Relaxed structures: P63/mcm Hf5Ge3(10-10) on F-43m BeTe(110)

1 cell of Hf5Ge3(10-10) on 2 of BeTe(110), with [0001] along [001]; the film is strained by +2.6% and +0.7% in the plane and −0.8% along its normal. The learned potential PET-MAD placed the film on the substrate, for up to three pairs of terminations. DFT then relaxed up to 6 Å on each side of the interface, with the rest of the substrate held and the rest of the film rigid, and the same atoms of each slab alone.

The interface (20 Be, 12 Ge, 20 Hf and 20 Te atoms), relaxed in r2SCAN+rVV10:
72
Lattice="0 5.6448 0 -7.983 0 0 0 0 46.08" pbc="T T F"
Te -7.978 1.301 7.072
Te -3.986 1.301 7.072
Be -5.982 2.413 7.713
Be -1.99 2.413 7.713
Be -7.981 0.013 9.153
Be -3.989 0.013 9.153
Te -5.985 4.237 9.236
Te -1.993 4.237 9.236
Te -7.981 1.399 11.2
Te -3.989 1.399 11.2
Be -5.985 2.812 11.227
Be -1.994 2.812 11.227
Be -3.991 0 13.197
Be 0 0 13.197
Te -5.987 4.234 13.197
Te -1.996 4.234 13.197
Te -3.991 1.411 15.193
Te 0 1.411 15.193
Be -5.987 2.822 15.193
Be -1.996 2.822 15.193
Be -3.991 0 17.188
Be 0 0 17.188
Te -5.987 4.234 17.188
Te -1.996 4.234 17.188
Te -3.991 1.411 19.184
Te 0 1.411 19.184
Be -5.987 2.822 19.184
Be -1.996 2.822 19.184
Be -3.991 0.004 21.203
Te -2.008 4.22 21.152
Te -5.992 4.253 21.155
Be -0.017 5.635 21.171
Be -6.006 2.761 23.034
Be -2.024 2.8 23.115
Te -7.978 1.391 23.172
Te -4.036 1.393 23.249
Te -1.993 4.41 24.986
Te -5.944 3.935 25.182
Be -7.671 0.227 25.327
Be -4.087 0.128 25.453
Hf -1.524 0.715 27.191
Hf -3.701 3.595 27.228
Hf -6.669 2.186 27.561
Ge -4.211 0.802 27.758
Hf -6.692 5.032 27.756
Ge -1.04 3.522 28.04
Ge -0.204 0.814 29.595
Ge -5.121 3.568 29.564
Hf -2.682 2.162 29.894
Hf -2.648 4.987 29.867
Hf -5.6 0.758 30.403
Hf -7.649 3.605 30.556
Hf -0.727 0.734 32.201
Ge -3.573 0.767 32.2
Hf -4.641 3.59 32.2
Ge -1.797 3.561 32.2
Hf -5.679 0.758 33.912
Hf -7.674 3.563 33.912
Hf -2.684 2.162 34.481
Hf -2.684 4.984 34.473
Ge -0.256 0.746 34.868
Ge -5.112 3.578 34.867
Ge -4.242 0.749 36.36
Ge -1.129 3.573 36.361
Hf -6.678 2.16 36.744
Hf -6.678 4.982 36.751
Hf -1.706 0.751 37.358
Hf -3.667 3.572 37.359
Hf -4.871 0.754 38.949
Ge -7.63 0.752 39.043
Ge -5.726 3.568 39.044
Hf -0.502 3.575 38.952

The strained slab of P63/mcm Hf5Ge3(10-10) alone (12 Ge and 20 Hf atoms), relaxed in r2SCAN+rVV10:
32
Lattice="0 5.6448 0 -7.983 0 0 0 0 25.6" pbc="T T F"
Hf -1.559 0.7 6.956
Hf -3.844 3.525 6.956
Ge -4.268 0.701 7.261
Ge -1.135 3.524 7.261
Hf -6.693 2.112 7.379
Hf -6.693 4.935 7.377
Ge -0.23 0.7 9.274
Ge -5.173 3.525 9.273
Hf -2.701 2.113 9.491
Hf -2.702 4.935 9.498
Hf -5.621 0.703 10.063
Hf -7.765 3.522 10.063
Ge -3.59 0.717 11.852
Hf -0.744 0.684 11.853
Hf -4.658 3.539 11.852
Ge -1.813 3.51 11.853
Hf -5.696 0.708 13.564
Hf -7.691 3.513 13.564
Hf -2.701 2.112 14.134
Hf -2.7 4.934 14.125
Ge -0.273 0.695 14.521
Ge -5.129 3.528 14.52
Ge -4.258 0.698 16.012
Ge -1.145 3.523 16.013
Hf -6.695 2.109 16.396
Hf -6.694 4.932 16.403
Hf -1.723 0.701 17.01
Hf -3.684 3.522 17.011
Hf -4.888 0.704 18.601
Hf -0.519 3.525 18.605
Ge -7.647 0.701 18.695
Ge -5.743 3.518 18.697

The interface (20 Be, 12 Ge, 20 Hf and 20 Te atoms), relaxed in r2SCAN+rVV10:
72
Lattice="0 5.6448 0 -7.983 0 0 0 0 46.08" pbc="T T F"
Te -7.978 1.301 6.886
Te -3.986 1.301 6.886
Be -5.982 2.413 7.527
Be -1.99 2.413 7.527
Be -7.981 0.013 8.967
Be -3.989 0.013 8.967
Te -5.985 4.237 9.05
Te -1.993 4.237 9.05
Te -7.981 1.399 11.014
Te -3.989 1.399 11.014
Be -5.985 2.812 11.041
Be -1.994 2.812 11.041
Be -3.991 0 13.011
Be 0 0 13.011
Te -5.987 4.234 13.011
Te -1.996 4.234 13.011
Te -3.991 1.411 15.007
Te 0 1.411 15.007
Be -5.987 2.822 15.007
Be -1.996 2.822 15.007
Be -3.991 0 17.002
Be 0 0 17.002
Te -5.987 4.234 17.002
Te -1.996 4.234 17.002
Te -3.991 1.411 18.998
Te 0 1.411 18.998
Be -5.987 2.822 18.998
Be -1.996 2.822 18.998
Be -7.976 0.019 21.019
Te -6 4.231 20.994
Te -1.995 4.257 20.95
Be -4.01 5.64 20.992
Be -1.998 2.756 22.826
Te -4.003 1.419 22.974
Be -6.005 2.796 22.97
Te -0.016 1.405 23.053
Te -2.088 4.202 24.784
Te -5.955 4.316 24.885
Be -3.979 0.099 25.047
Be -0.12 0.092 25.202
Ge -4.403 1.127 27.06
Ge -7.495 3.765 27.128
Hf -1.917 2.507 27.311
Hf -1.899 5.307 27.409
Hf -7.051 1.027 27.811
Hf -4.909 3.889 27.973
Hf -3.844 1.056 29.693
Ge -1.032 1.109 29.655
Hf -7.919 3.94 29.725
Ge -2.791 3.873 29.663
Hf -6.889 1.092 31.368
Hf -4.899 3.893 31.379
Hf -1.902 2.491 31.95
Hf -1.903 5.313 31.959
Ge -4.337 1.089 32.339
Ge -7.453 3.897 32.34
Ge -0.345 1.089 33.832
Ge -3.463 3.897 33.833
Hf -5.895 2.49 34.222
Hf -5.896 5.313 34.212
Hf -2.895 1.075 34.785
Hf -0.915 3.906 34.784
Hf -7.866 1.087 36.491
Ge -4.984 1.077 36.508
Ge -6.81 3.907 36.508
Hf -3.928 3.898 36.492
Hf -2.907 1.08 38.256
Hf -0.909 3.903 38.253
Hf -5.896 2.491 38.762
Hf -5.902 5.314 38.771
Ge -0.33 1.082 39.203
Ge -3.484 3.906 39.204

The strained slab of P63/mcm Hf5Ge3(10-10) alone (12 Ge and 20 Hf atoms), relaxed in r2SCAN+rVV10:
32
Lattice="0 5.6448 0 -7.983 0 0 0 0 25.6" pbc="T T F"
Ge -4.362 1.088 6.7
Ge -7.549 3.909 6.699
Hf -1.962 2.499 7.131
Hf -1.964 5.322 7.124
Hf -6.918 1.086 7.65
Hf -4.995 3.908 7.658
Hf -3.912 1.091 9.407
Ge -1.044 1.083 9.38
Ge -2.881 3.915 9.381
Hf -0.012 3.908 9.406
Hf -6.946 1.086 11.114
Hf -4.963 3.914 11.113
Hf -1.961 2.499 11.665
Hf -1.962 5.322 11.674
Ge -4.396 1.098 12.053
Ge -7.513 3.905 12.054
Ge -0.405 1.098 13.547
Ge -3.523 3.906 13.548
Hf -5.954 2.499 13.936
Hf -5.956 5.322 13.926
Hf -2.954 1.084 14.499
Hf -0.975 3.914 14.499
Hf -7.926 1.095 16.205
Ge -5.043 1.085 16.222
Ge -6.87 3.916 16.222
Hf -3.988 3.906 16.206
Hf -2.966 1.089 17.971
Hf -0.969 3.912 17.967
Hf -5.955 2.499 18.476
Hf -5.961 5.323 18.485
Ge -0.389 1.091 18.918
Ge -3.544 3.914 18.918

The interface (20 Be, 12 Ge, 20 Hf and 20 Te atoms), relaxed in r2SCAN+rVV10:
72
Lattice="0 5.6448 0 -7.983 0 0 0 0 46.08" pbc="T T F"
Te -7.978 1.301 6.85
Te -3.986 1.301 6.85
Be -5.982 2.413 7.492
Be -1.99 2.413 7.492
Be -7.981 0.013 8.932
Be -3.989 0.013 8.932
Te -5.985 4.237 9.014
Te -1.993 4.237 9.014
Te -7.981 1.399 10.979
Te -3.989 1.399 10.979
Be -5.985 2.812 11.005
Be -1.994 2.812 11.005
Be -3.991 0 12.975
Be 0 0 12.975
Te -5.987 4.234 12.975
Te -1.996 4.234 12.975
Te -3.991 1.411 14.971
Te 0 1.411 14.971
Be -5.987 2.822 14.971
Be -1.996 2.822 14.971
Be -3.991 0 16.967
Be 0 0 16.967
Te -5.987 4.234 16.967
Te -1.996 4.234 16.967
Te -3.991 1.411 18.963
Te 0 1.411 18.963
Be -5.987 2.822 18.963
Be -1.996 2.822 18.963
Te -1.99 4.254 20.924
Be -7.975 0.019 20.997
Te -5.995 4.224 20.959
Be -4.002 5.638 20.971
Be -1.991 2.789 22.836
Be -5.991 2.785 22.924
Te -3.975 1.419 22.98
Te -0.016 1.402 23.046
Te -2.032 4.115 24.822
Te -5.944 4.357 24.836
Be -3.898 5.643 24.985
Be -0.085 5.595 25.112
Ge -0.776 0.063 27.377
Ge -7.102 2.554 27.385
Hf -1.898 2.721 27.392
Hf -5.975 5.525 27.406
Hf -4.936 2.72 29.038
Hf -2.96 5.528 28.991
Hf -7.936 4.126 29.564
Hf -7.943 1.301 29.734
Ge -2.388 2.734 30.025
Ge -5.497 5.527 30.035
Ge -6.368 2.745 31.516
Ge -1.526 5.497 31.509
Hf -3.939 1.306 31.907
Hf -3.946 4.125 31.92
Hf -0.95 2.706 32.47
Hf -6.941 5.547 32.473
Hf -5.901 2.734 34.185
Ge -3.056 2.704 34.186
Hf -1.986 5.523 34.186
Ge -4.833 5.556 34.185
Hf -0.997 2.711 35.93
Hf -6.897 5.548 35.93
Hf -3.947 1.307 36.543
Hf -3.946 4.129 36.537
Ge -6.417 2.725 36.774
Ge -1.475 5.534 36.777
Ge -2.4 2.719 38.62
Ge -5.488 5.546 38.622
Hf -7.938 1.306 38.703
Hf -7.934 4.13 38.712
Hf -5.11 2.725 39.131
Hf -2.781 5.539 39.135

The strained slab of P63/mcm Hf5Ge3(10-10) alone (12 Ge and 20 Hf atoms), relaxed in r2SCAN+rVV10:
32
Lattice="0 5.6448 0 -7.983 0 0 0 0 25.6" pbc="T T F"
Ge -7.037 2.725 6.878
Ge -0.843 5.548 6.878
Hf -1.832 2.725 7.037
Hf -6.048 5.548 7.037
Hf -4.93 2.726 8.579
Hf -2.95 5.547 8.58
Hf -7.931 1.314 9.193
Hf -7.931 4.136 9.191
Ge -2.39 2.727 9.612
Ge -5.49 5.547 9.613
Ge -6.366 2.729 11.072
Ge -1.513 5.543 11.073
Hf -3.939 1.315 11.478
Hf -3.94 4.137 11.485
Hf -0.945 2.715 12.034
Hf -6.935 5.556 12.036
Hf -5.895 2.743 13.748
Ge -3.051 2.713 13.749
Hf -1.981 5.532 13.75
Ge -4.827 5.565 13.749
Hf -0.991 2.72 15.493
Hf -6.891 5.557 15.493
Hf -3.942 1.316 16.106
Hf -3.94 4.138 16.1
Ge -6.411 2.734 16.338
Ge -1.47 5.543 16.34
Ge -2.395 2.728 18.184
Ge -5.483 5.555 18.185
Hf -7.933 1.315 18.266
Hf -7.928 4.139 18.276
Hf -5.105 2.735 18.694
Hf -2.776 5.548 18.698
